Relaxed surfaces of ThZr2Fe9 (R-3m)

Miller indices refer to the conventional cell with roughly a = 5.0 Å, c = 24.4 Å. A slab's termination, or an adsorbate's site, needn't be the most stable one. Unless it was free, the lattice is the bulk crystal's, which may come from another functional.

A (0001) slab (18 Fe, 2 Th and 4 Zr atoms, net moment 38.7 μB), relaxed in r2SCAN with the first 11 atoms held:
24
Lattice="5.0614 0 0 -2.5307 4.3833 0 0 0 29.8039" pbc="T T F"
Fe 1.262 0.729 11.796
Fe 3.799 0.729 11.796
Fe 2.531 2.926 11.796
Fe 0 0 13.847
Fe 2.531 1.461 13.876
Th 0 2.922 13.862
Fe 1.268 0.732 15.928
Fe 3.793 0.732 15.928
Fe 2.531 2.919 15.928
Zr 0 2.922 17.351
Fe 0 0 17.921
Fe -1.252 2.2 7.858
Fe 1.252 2.2 7.858
Fe 0 4.367 7.858
Zr 0 0 9.177
Fe 2.531 1.461 9.791
Zr 0 2.922 10.378
Zr 2.531 1.461 18.484
Fe 0 1.463 19.91
Fe -1.264 3.652 19.91
Fe 1.264 3.652 19.91
Fe 0 0 21.875
Fe 0 2.922 21.857
Th 2.531 1.461 21.99

A (10-11) slab (54 Fe, 6 Th and 12 Zr atoms, net moment 116.4 μB), relaxed in r2SCAN:
72
Lattice="5.0614 0 0 0 16.4963 0 0 0 28.5618" pbc="T T F"
Th 0 16.461 7.969
Fe 0 6.141 8.331
Fe 2.531 14.55 8.259
Zr 2.531 4.708 8.55
Zr 0 13.021 8.46
Fe 0 8.507 9.213
Fe 2.531 0.267 9.376
Fe 1.277 2.402 9.627
Fe 3.785 2.402 9.627
Fe 1.236 10.716 9.614
Fe 3.825 10.716 9.614
Fe 0 4.475 10.009
Fe 2.531 12.793 9.964
Fe 1.279 6.581 10.299
Fe 3.782 6.581 10.299
Fe 1.249 14.86 10.349
Fe 3.813 14.86 10.349
Fe 2.531 8.752 10.452
Fe 0 0.528 10.703
Zr 0 12.466 11.515
Zr 2.531 4.188 11.551
Fe 2.531 11.051 11.726
Fe 0 2.811 11.808
Th 0 9.01 12.056
Th 2.531 0.775 12.177
Fe 2.531 7 12.435
Fe 0 15.241 12.503
Zr 0 5.582 12.744
Zr 2.531 13.842 12.752
Fe 2.531 9.303 13.525
Fe 0 1.053 13.611
Fe 1.267 11.445 13.894
Fe 3.794 11.445 13.894
Fe 1.266 3.194 13.958
Fe 3.795 3.194 13.958
Fe 2.531 5.289 14.281
Fe 0 13.537 14.281
Fe 1.266 7.383 14.604
Fe 3.795 7.383 14.604
Fe 1.267 15.629 14.668
Fe 3.794 15.629 14.668
Fe 2.531 1.275 15.037
Fe 0 9.525 14.951
Zr 0 4.996 15.818
Zr 2.531 13.232 15.81
Fe 2.531 3.577 16.127
Fe 0 11.833 16.059
Th 2.531 9.802 16.384
Th 0 1.567 16.506
Fe 0 7.766 16.753
Fe 2.531 16.022 16.836
Zr 2.531 6.39 17.011
Zr 0 14.608 17.047
Fe 0 10.05 17.858
Fe 2.531 1.826 18.11
Fe 1.249 12.214 18.213
Fe 3.813 12.214 18.213
Fe 1.279 3.996 18.263
Fe 3.782 3.996 18.263
Fe 0 6.102 18.553
Fe 2.531 14.281 18.598
Fe 1.277 8.175 18.935
Fe 3.785 8.175 18.935
Fe 1.236 16.358 18.948
Fe 3.825 16.358 18.948
Fe 2.531 10.311 19.186
Fe 0 2.07 19.349
Zr 2.531 5.87 20.012
Zr 0 14.052 20.102
Fe 0 4.436 20.231
Fe 2.531 12.524 20.302
Th 0 10.613 20.593

A (01-12) slab (27 Fe, 3 Th and 6 Zr atoms, net moment 58.1 μB), relaxed in r2SCAN:
36
Lattice="5.0614 0 0 0 8.6276 0 0 0 26.6276" pbc="T T F"
Fe 1.281 1.214 7.917
Fe 3.78 1.214 7.917
Fe 0 7.693 7.926
Zr 2.531 3.81 8.016
Fe 0 5.19 8.562
Th 2.531 7.174 9.123
Fe 0 2.848 9.194
Fe 0 0.465 9.909
Zr 2.531 1.803 10.4
Fe 1.283 4.462 10.541
Fe 3.779 4.462 10.541
Fe 0 6.666 10.571
Fe 2.531 6.142 11.92
Fe 1.267 8.338 11.952
Fe 3.794 8.338 11.952
Zr 0 2.38 12.146
Fe 2.531 3.722 12.607
Fe 2.531 1.345 13.314
Th 0 5.658 13.314
Fe 2.531 7.595 14.02
Zr 0 0.309 14.481
Fe 1.267 2.979 14.676
Fe 3.794 2.979 14.676
Fe 2.531 5.175 14.708
Fe 0 4.651 16.057
Fe 1.283 6.855 16.086
Fe 3.779 6.855 16.086
Zr 2.531 0.886 16.228
Fe 0 2.224 16.718
Fe 0 8.468 17.434
Th 2.531 4.143 17.505
Fe 0 6.127 18.065
Zr 2.531 7.507 18.611
Fe 1.281 1.476 18.71
Fe 3.78 1.476 18.71
Fe 0 3.624 18.702

A (10-14) slab (27 Fe, 3 Th and 6 Zr atoms, net moment 58.5 μB), relaxed in r2SCAN:
36
Lattice="5.0614 0 0 0 10.0027 0 0 0 25.7721" pbc="T T F"
Zr 0 6.901 7.984
Fe 0 1.412 8.27
Fe 0 3.986 8.261
Fe 1.236 9.322 8.824
Fe 3.825 9.322 8.824
Th 2.531 2.284 9.195
Fe 2.531 7.348 9.346
Fe 1.267 5.306 9.894
Fe 3.795 5.306 9.894
Fe 0 0.645 10.527
Fe 0 3.173 10.479
Zr 0 7.71 10.913
Zr 2.531 9.48 11.384
Fe 2.531 4.003 11.65
Fe 2.531 6.553 11.712
Fe 1.275 1.923 12.282
Fe 3.786 1.923 12.282
Th 0 4.881 12.886
Fe 0 9.882 12.886
Fe 1.275 7.839 13.49
Fe 3.786 7.839 13.49
Fe 2.531 3.209 14.06
Fe 2.531 5.759 14.122
Zr 2.531 0.281 14.388
Zr 0 2.051 14.859
Fe 0 9.117 15.245
Fe 0 6.588 15.294
Fe 1.267 4.455 15.878
Fe 3.795 4.455 15.878
Fe 2.531 2.413 16.426
Th 2.531 7.477 16.577
Fe 1.236 0.44 16.949
Fe 3.825 0.44 16.949
Fe 0 5.775 17.511
Fe 0 8.349 17.503
Zr 0 2.86 17.788

A (02-21) slab (45 Fe, 5 Th and 10 Zr atoms, net moment 99.2 μB), relaxed in r2SCAN with the first 19 atoms held:
60
Lattice="5.0614 0 0 -2.5307 16.301 0 0 0 26.169" pbc="T T F"
Fe 0 1.664 11.273
Fe -1.262 9.815 11.268
Fe 1.262 9.815 11.268
Zr 2.531 3.082 11.397
Fe 2.531 7.678 11.811
Fe 2.531 11.735 12.176
Fe 2.531 15.792 12.541
Zr 0 4.086 12.954
Fe 2.531 5.504 13.078
Fe -1.262 13.654 13.084
Fe 1.262 13.654 13.084
Th 0 7.561 13.267
Fe 1.262 1.468 13.451
Fe 3.799 1.468 13.451
Fe 2.531 9.619 13.456
Zr 0 11.036 13.58
Fe 0 15.632 13.993
Fe 2.531 3.388 14.358
Fe 2.531 7.445 14.724
Fe 0 12.096 7.991
Fe 0 16.177 8.16
Zr 2.531 4.388 8.597
Fe 0 5.909 8.811
Fe -1.23 14.063 8.79
Fe 1.23 14.063 8.79
Th 2.531 7.925 8.905
Fe 1.298 1.846 9.12
Fe 3.764 1.846 9.12
Fe 0 10.001 9.168
Zr 2.531 11.482 9.209
Fe 2.531 16.054 9.501
Fe 0 3.779 9.993
Fe 0 7.834 10.429
Zr 0 12.439 10.805
Fe 1.288 5.701 10.879
Fe 3.773 5.701 10.879
Fe 2.531 13.865 10.891
Th 0 15.917 11.076
Zr 2.531 12.036 15.118
Fe 1.28 5.307 15.279
Fe 3.782 5.307 15.279
Fe 0 13.462 15.267
Th 2.531 15.509 15.461
Fe -1.289 9.422 15.648
Fe 1.289 9.422 15.648
Fe 2.531 1.256 15.658
Zr 0 2.691 15.73
Fe 0 7.297 16.101
Fe 0 11.336 16.529
Fe 0 15.342 17.059
Zr 2.531 3.657 17.286
Fe 0 5.109 17.277
Fe -1.298 13.253 17.402
Fe 1.298 13.253 17.402
Th 2.531 7.194 17.615
Fe 1.258 1.035 17.73
Fe 3.803 1.035 17.73
Fe 0 9.218 17.7
Zr 2.531 10.726 17.927
Fe 2.531 15.219 18.35
